Relaxed structures: Pm-3m TbHg(110) on C2/c BeP2(110)

6 cells of TbHg(110) on 2 of BeP2(110), with [001] along [1-10]; the film is strained by −1.7% and −4.2% in the plane and +2.8% along its normal. The learned potential PET-MAD placed the film on the substrate, for up to three pairs of terminations. DFT then relaxed up to 6 Å on each side of the interface, with the rest of the substrate held and the rest of the film rigid, and the same atoms of each slab alone.

The interface (64 Be, 30 Hg, 128 P and 30 Tb atoms), relaxed in r2SCAN+rVV10:
252
Lattice="7.0808 0 0 3.5304 15.4104 0 0 0 53.76" pbc="T T F"
P 3.587 3.694 7.106
P 7.027 3.72 7.095
P 5.353 11.399 7.106
P 8.792 11.426 7.095
P 5.298 5.003 7.488
P 7.063 12.708 7.488
Be 1.772 4.606 7.735
Be 3.537 12.312 7.735
P 3.553 2.117 8.646
P 7.07 2.128 8.62
P 5.318 9.822 8.646
P 8.835 9.833 8.62
Be 1.764 1.079 8.812
Be 5.318 1.055 8.832
Be 3.529 8.784 8.812
Be 7.083 8.761 8.832
Be 5.304 5.63 9.523
P 1.776 5.737 9.527
Be 7.07 13.335 9.523
P 3.541 13.442 9.527
P 3.594 6.938 9.85
P 5.359 14.643 9.85
P 7.026 6.912 9.854
P 8.792 14.617 9.854
P 3.516 2.833 10.77
P 7.104 2.843 10.756
P 5.281 10.539 10.77
P 8.869 10.548 10.756
Be 1.773 4.139 10.992
P 5.306 4.088 10.994
Be 3.538 11.844 10.992
P 7.071 11.793 10.994
P 1.754 0.03 11.912
P 3.519 7.735 11.912
P 7.097 7.698 11.911
P 8.863 15.404 11.911
Be 3.564 1.151 12.164
Be 7.06 1.185 12.168
Be 5.33 8.856 12.164
Be 8.826 8.89 12.168
P 1.775 4.846 13.018
Be 5.304 4.798 13.003
Be 7.069 12.504 13.003
P 3.541 12.552 13.018
P 3.57 6.076 13.357
P 7.049 6.056 13.355
P 5.335 13.781 13.357
P 8.815 13.761 13.355
P 3.508 2.035 14.156
P 7.109 2.056 14.158
P 5.273 9.741 14.156
P 8.874 9.761 14.158
Be 1.774 3.313 14.511
P 5.302 3.265 14.496
Be 3.539 11.018 14.511
P 7.067 10.97 14.496
Be 7.099 6.948 15.346
Be 3.517 6.968 15.349
Be 5.283 14.674 15.349
Be 8.864 14.653 15.346
P 3.557 0.384 15.611
P 7.069 0.416 15.619
P 5.322 8.089 15.611
P 8.835 8.121 15.619
Be 5.306 3.998 16.494
P 1.775 4.061 16.499
Be 7.071 11.703 16.494
P 3.54 11.766 16.499
P 3.573 5.299 16.749
P 7.048 5.279 16.742
P 5.338 13.004 16.749
P 8.813 12.985 16.742
P 3.506 1.19 17.657
P 7.112 1.21 17.664
P 5.271 8.896 17.657
P 8.877 8.915 17.664
P 5.303 2.428 17.907
Be 1.772 2.491 17.912
P 7.068 10.133 17.907
Be 3.538 10.196 17.912
P 3.521 6.106 18.795
P 7.09 6.073 18.787
P 5.287 13.811 18.795
P 8.855 13.779 18.787
Be 1.744 7.247 19.06
Be 5.326 7.226 19.057
Be 7.091 14.931 19.057
Be 3.51 14.952 19.06
P 1.776 3.224 19.91
Be 5.305 3.176 19.895
P 3.541 10.929 19.91
Be 7.07 10.881 19.895
P 7.05 4.433 20.248
P 3.57 4.454 20.25
P 8.815 12.138 20.248
P 5.336 12.159 20.25
P 3.509 0.413 21.049
P 5.274 8.118 21.049
P 7.11 0.434 21.051
P 8.875 8.139 21.051
P 5.303 1.643 21.388
Be 1.774 1.691 21.403
P 7.068 9.348 21.388
Be 3.539 9.396 21.403
Be 3.518 5.346 22.242
Be 7.1 5.325 22.238
Be 8.865 13.031 22.238
Be 5.283 13.051 22.242
P 1.754 6.499 22.511
P 5.323 6.467 22.503
P 3.519 14.204 22.511
P 7.088 14.172 22.503
P 1.776 2.439 23.391
Be 5.307 2.376 23.386
P 3.541 10.144 23.391
Be 7.072 10.081 23.386
P 3.573 3.676 23.642
P 7.048 3.657 23.635
P 5.339 11.382 23.642
P 8.813 11.362 23.635
P 5.271 7.273 24.549
P 7.036 14.979 24.549
P 1.796 7.293 24.556
P 3.562 14.998 24.556
P 5.304 0.806 24.8
Be 1.773 0.869 24.805
P 7.069 8.511 24.8
Be 3.538 8.574 24.805
P 3.522 4.483 25.688
P 7.09 4.451 25.68
P 5.287 12.188 25.688
P 8.856 12.156 25.68
Be 5.327 5.604 25.949
Be 7.092 13.309 25.949
Be 1.745 5.624 25.953
Be 3.51 13.329 25.953
P 1.777 1.602 26.803
Be 5.305 1.554 26.788
P 3.542 9.307 26.803
Be 7.071 9.259 26.788
P 3.571 2.832 27.142
P 7.051 2.811 27.14
P 5.336 10.537 27.142
P 8.816 10.516 27.14
P 1.795 6.517 27.943
P 5.274 6.496 27.941
P 3.56 14.222 27.943
P 7.04 14.201 27.941
P 5.304 0.02 28.281
Be 1.775 0.069 28.296
P 7.069 7.726 28.281
Be 3.54 7.774 28.296
Be 3.519 3.716 29.113
Be 7.098 3.688 29.1
Be 8.866 11.438 29.111
Be 5.278 11.455 29.12
P 5.323 4.826 29.391
P 1.753 4.851 29.383
P 3.515 12.601 29.425
P 7.088 12.566 29.418
Be 5.298 0.715 30.326
P 1.795 0.792 30.319
P 3.54 8.523 30.286
Be 7.07 8.471 30.273
P 7.045 2.004 30.447
P 3.583 2.075 30.523
P 5.34 9.772 30.474
P 8.813 9.767 30.465
P 5.282 5.644 31.447
P 1.793 5.662 31.428
P 3.577 13.339 31.523
P 7.023 13.313 31.521
Be 3.534 6.902 31.663
P 7.078 6.892 31.671
Be 5.31 14.628 31.763
P 8.831 14.554 31.825
P 7.098 2.879 32.471
P 5.295 10.572 32.539
P 8.856 10.586 32.523
P 3.514 2.975 32.576
Be 5.368 4.011 32.836
Be 1.705 4.057 32.837
Be 7.065 11.642 32.845
Be 3.546 11.675 32.861
Be 7.091 7.474 33.665
P 3.524 7.587 33.665
P 5.353 8.815 33.806
P 8.796 8.873 33.827
Be 8.824 15.33 33.829
P 7.052 1.217 33.872
P 3.556 1.253 33.919
P 5.296 15.238 33.879
Hg 7.195 5.085 35.06
Tb 8.844 12.219 35.116
Tb 5.309 12.578 35.107
Tb 1.723 2.208 35.844
Tb 5.353 2.306 35.853
Hg 3.478 4.777 36.001
Tb 5.293 7.37 36.062
Tb 1.776 7.508 36.106
Hg 7.305 14.722 36.151
Hg 10.395 14.726 36.165
Hg 3.659 10.141 36.32
Hg 6.951 10.115 36.314
Hg 7.21 12.526 38.307
Hg 3.382 12.551 38.358
Hg 3.426 2.265 38.533
Hg 7.165 2.268 38.521
Tb 1.711 4.867 38.546
Tb 5.312 4.723 38.558
Tb 5.304 14.978 38.597
Hg 3.601 7.354 38.71
Hg 6.978 7.38 38.691
Tb 8.843 9.925 38.722
Tb 8.833 15.225 38.689
Tb 5.296 10.105 38.765
Tb 1.757 2.234 41.307
Tb 5.297 2.234 41.307
Hg 3.525 4.802 41.307
Hg 7.066 4.802 41.307
Tb 1.753 7.371 41.307
Tb 5.294 7.371 41.307
Hg 3.522 9.939 41.307
Hg 7.062 9.939 41.307
Tb 5.291 12.507 41.307
Tb 8.831 12.507 41.307
Hg 3.519 15.076 41.307
Hg 7.059 15.076 41.307
Hg 3.529 2.23 44.015
Hg 7.069 2.23 44.015
Tb 1.757 4.793 43.968
Tb 5.297 4.793 43.968
Hg 3.525 7.367 44.015
Hg 7.066 7.367 44.015
Tb 5.294 9.93 43.968
Tb 8.834 9.93 43.968
Hg 3.522 12.504 44.015
Hg 7.062 12.504 44.015
Tb 5.291 15.066 43.968
Tb 8.831 15.066 43.968
Tb 1.754 2.221 46.677
Tb 5.295 2.221 46.677
Hg 3.52 4.79 46.7
Hg 7.061 4.79 46.7
Tb 1.751 7.357 46.677
Tb 5.291 7.357 46.677
Hg 3.517 9.927 46.7
Hg 7.058 9.927 46.7
Tb 5.288 12.494 46.677
Tb 8.828 12.494 46.677
Hg 3.514 15.064 46.7
Hg 7.054 15.064 46.7

The slab of C2/c BeP2(110) alone (64 Be and 128 P atoms), relaxed in r2SCAN+rVV10:
192
Lattice="7.0808 0 0 3.5304 15.4104 0 0 0 40.32" pbc="T T F"
P 3.587 3.694 6.617
P 7.027 3.72 6.607
P 5.353 11.399 6.617
P 8.792 11.426 6.607
P 5.298 5.003 6.999
P 7.063 12.708 6.999
Be 1.772 4.606 7.247
Be 3.537 12.312 7.247
P 7.07 2.128 8.132
P 8.835 9.833 8.132
P 3.553 2.117 8.158
P 5.318 9.822 8.158
Be 1.764 1.079 8.324
Be 5.318 1.055 8.344
Be 3.529 8.784 8.324
Be 7.083 8.761 8.344
Be 5.304 5.63 9.034
P 1.776 5.737 9.039
Be 7.07 13.335 9.034
P 3.541 13.442 9.039
P 3.594 6.938 9.361
P 7.026 6.912 9.366
P 5.359 14.643 9.361
P 8.792 14.617 9.366
P 3.516 2.833 10.282
P 7.104 2.843 10.268
P 5.281 10.539 10.282
P 8.869 10.548 10.268
Be 1.773 4.139 10.503
P 5.306 4.088 10.506
Be 3.538 11.844 10.503
P 7.071 11.793 10.506
P 1.754 0.03 11.424
P 3.519 7.735 11.424
P 7.097 7.698 11.422
P 8.863 15.404 11.422
Be 3.564 1.151 11.676
Be 7.06 1.185 11.68
Be 5.33 8.856 11.676
Be 8.826 8.89 11.68
P 1.775 4.846 12.53
Be 5.304 4.798 12.514
Be 7.069 12.504 12.514
P 3.541 12.552 12.53
P 3.57 6.076 12.869
P 7.049 6.056 12.867
P 5.335 13.781 12.869
P 8.815 13.761 12.867
P 3.508 2.035 13.668
P 7.109 2.056 13.67
P 5.273 9.741 13.668
P 8.874 9.761 13.67
Be 1.774 3.313 14.023
P 5.302 3.265 14.008
Be 3.539 11.018 14.023
P 7.067 10.97 14.008
Be 7.099 6.948 14.857
Be 3.517 6.968 14.861
Be 5.283 14.674 14.861
Be 8.864 14.653 14.857
P 3.557 0.384 15.122
P 7.069 0.416 15.131
P 5.322 8.089 15.122
P 8.835 8.121 15.131
Be 5.306 3.998 16.006
P 1.775 4.061 16.011
Be 7.071 11.703 16.006
P 3.54 11.766 16.011
P 3.573 5.299 16.261
P 7.048 5.279 16.254
P 5.338 13.004 16.261
P 8.813 12.985 16.254
P 3.506 1.19 17.169
P 7.112 1.21 17.175
P 5.271 8.896 17.169
P 8.877 8.915 17.175
P 5.303 2.428 17.419
Be 1.772 2.491 17.424
P 7.068 10.133 17.419
Be 3.538 10.196 17.424
P 3.521 6.106 18.307
P 7.09 6.073 18.299
P 5.287 13.811 18.307
P 8.855 13.779 18.299
Be 1.744 7.247 18.572
Be 5.326 7.226 18.569
Be 7.091 14.931 18.569
Be 3.51 14.952 18.572
P 1.776 3.224 19.422
Be 5.305 3.176 19.407
P 3.541 10.929 19.422
Be 7.07 10.881 19.407
P 7.05 4.433 19.76
P 3.57 4.454 19.762
P 8.815 12.138 19.76
P 5.336 12.159 19.762
P 3.509 0.413 20.56
P 7.11 0.434 20.562
P 5.274 8.118 20.56
P 8.875 8.139 20.562
P 5.303 1.643 20.9
Be 1.774 1.691 20.915
P 7.068 9.348 20.9
Be 3.539 9.396 20.915
Be 7.1 5.325 21.75
Be 8.865 13.031 21.75
Be 3.518 5.346 21.753
Be 5.283 13.051 21.753
P 1.754 6.499 22.023
P 5.323 6.467 22.015
P 3.519 14.204 22.023
P 7.088 14.172 22.015
P 1.776 2.439 22.903
Be 5.307 2.376 22.898
P 3.541 10.144 22.903
Be 7.072 10.081 22.898
P 7.048 3.657 23.147
P 8.813 11.362 23.147
P 3.573 3.676 23.153
P 5.339 11.382 23.153
P 1.796 7.293 24.068
P 5.271 7.273 24.061
P 3.562 14.998 24.068
P 7.036 14.979 24.061
P 5.304 0.806 24.311
Be 1.773 0.869 24.316
P 7.069 8.511 24.311
Be 3.538 8.574 24.316
P 3.522 4.483 25.199
P 7.09 4.451 25.191
P 5.287 12.188 25.199
P 8.856 12.156 25.191
Be 1.745 5.624 25.464
Be 5.327 5.604 25.461
Be 3.51 13.329 25.464
Be 7.092 13.309 25.461
P 1.777 1.602 26.314
Be 5.305 1.554 26.299
P 3.542 9.307 26.314
Be 7.071 9.259 26.299
P 3.571 2.832 26.654
P 7.051 2.811 26.652
P 5.336 10.537 26.654
P 8.816 10.516 26.652
P 1.795 6.517 27.455
P 5.274 6.496 27.453
P 3.56 14.222 27.455
P 7.04 14.201 27.453
P 5.304 0.02 27.792
Be 1.775 0.069 27.808
P 7.069 7.726 27.792
Be 3.54 7.774 27.808
Be 3.514 3.714 28.642
Be 7.097 3.691 28.641
Be 5.279 11.419 28.641
Be 8.863 11.396 28.641
P 5.321 4.839 28.899
P 1.75 4.872 28.906
P 7.086 12.544 28.899
P 3.515 12.577 28.906
Be 5.304 0.722 29.819
P 1.77 0.784 29.813
Be 7.069 8.427 29.819
P 3.535 8.489 29.813
P 3.574 2.04 30.033
P 7.04 2.032 30.043
P 5.34 9.745 30.033
P 8.805 9.737 30.043
P 1.827 5.673 30.957
P 5.238 5.65 30.953
P 3.592 13.378 30.957
P 7.003 13.355 30.953
P 7.068 6.837 31.297
Be 3.538 6.988 31.318
P 8.833 14.543 31.297
Be 5.303 14.693 31.318
Be 1.763 3.812 31.975
Be 5.311 3.792 31.989
Be 3.528 11.517 31.975
Be 7.076 11.497 31.989
P 3.525 2.731 32.166
P 7.091 2.724 32.182
P 5.29 10.435 32.166
P 8.856 10.429 32.182
Be 5.303 0.281 33.07
Be 7.068 7.986 33.07
P 3.537 7.539 33.356
P 5.303 15.244 33.356
P 3.481 1.182 33.722
P 7.131 1.167 33.726
P 5.246 8.887 33.722
P 8.895 8.872 33.726

The strained slab of Pm-3m TbHg(110) alone (30 Hg and 30 Tb atoms), relaxed in r2SCAN+rVV10:
60
Lattice="7.0808 0 0 3.5304 15.4104 0 0 0 24" pbc="T T F"
Tb 1.749 2.08 6.672
Tb 5.29 2.25 6.675
Tb 5.286 7.217 6.673
Tb 1.747 7.387 6.674
Tb 8.823 12.353 6.673
Tb 5.284 12.524 6.675
Hg 3.403 4.736 6.773
Hg 7.175 4.732 6.768
Hg 3.632 9.869 6.768
Hg 6.94 9.872 6.773
Hg 7.169 15.006 6.768
Hg 10.478 15.009 6.773
Hg 3.518 2.166 9.287
Hg 7.063 2.166 9.292
Hg 3.519 7.302 9.291
Hg 7.055 7.303 9.287
Hg 3.511 12.44 9.287
Hg 7.056 12.439 9.292
Tb 1.748 4.736 9.391
Tb 5.29 4.734 9.377
Tb 5.285 9.873 9.392
Tb 8.827 9.87 9.376
Tb 5.283 15.008 9.377
Tb 8.822 15.01 9.391
Tb 1.749 2.17 12.029
Tb 5.29 2.17 12.029
Hg 3.518 4.738 12.029
Hg 7.058 4.738 12.029
Tb 1.746 7.307 12.029
Tb 5.286 7.307 12.029
Hg 3.514 9.875 12.029
Hg 7.055 9.875 12.029
Tb 5.283 12.443 12.029
Tb 8.823 12.443 12.029
Hg 3.511 15.012 12.029
Hg 7.051 15.012 12.029
Hg 3.521 2.166 14.738
Hg 7.061 2.166 14.738
Tb 1.749 4.729 14.69
Tb 5.29 4.729 14.69
Hg 3.518 7.303 14.738
Hg 7.058 7.303 14.738
Tb 5.286 9.866 14.69
Tb 8.827 9.866 14.69
Hg 3.514 12.44 14.738
Hg 7.055 12.44 14.738
Tb 5.283 15.002 14.69
Tb 8.823 15.002 14.69
Tb 1.747 2.157 17.4
Tb 5.287 2.157 17.4
Hg 3.513 4.726 17.423
Hg 7.053 4.726 17.423
Tb 1.743 7.293 17.4
Tb 5.284 7.293 17.4
Hg 3.509 9.863 17.423
Hg 7.05 9.863 17.423
Tb 5.28 12.43 17.4
Tb 8.821 12.43 17.4
Hg 3.506 15 17.423
Hg 7.046 15 17.423
